Relaxed crystal structures

Zr4TlC3 (P63/mmc), relaxed in r2SCAN:
{"group": "P6_3/mmc", "cell": {"a": 3.37, "c": 25.723}, "sites": [["Zr", "4e", 0, 0, 0.1519], ["Zr", "4f", "1/3", "2/3", 0.0505], ["Tl", "2c", "1/3", "2/3", 0.25], ["C", "2a", 0, 0, 0], ["C", "4f", "1/3", "2/3", 0.6082]]}

Zr4CdC3 (P63/mmc), relaxed in r2SCAN:
{"group": "P6_3/mmc", "cell": {"a": 3.347, "c": 25.995}, "sites": [["Zr", "4e", 0, 0, 0.1515], ["Zr", "4f", "1/3", "2/3", 0.0504], ["Cd", "2c", "1/3", "2/3", 0.25], ["C", "2a", 0, 0, 0], ["C", "4f", "1/3", "2/3", 0.6072]]}

Zr4TlC3 (P63/mmc), relaxed in PBEsol:
{"group": "P6_3/mmc", "cell": {"a": 3.34, "c": 25.512}, "sites": [["Zr", "4e", 0, 0, 0.1519], ["Zr", "4f", "1/3", "2/3", 0.0506], ["Tl", "2c", "1/3", "2/3", 0.25], ["C", "2a", 0, 0, 0], ["C", "4f", "1/3", "2/3", 0.6078]]}
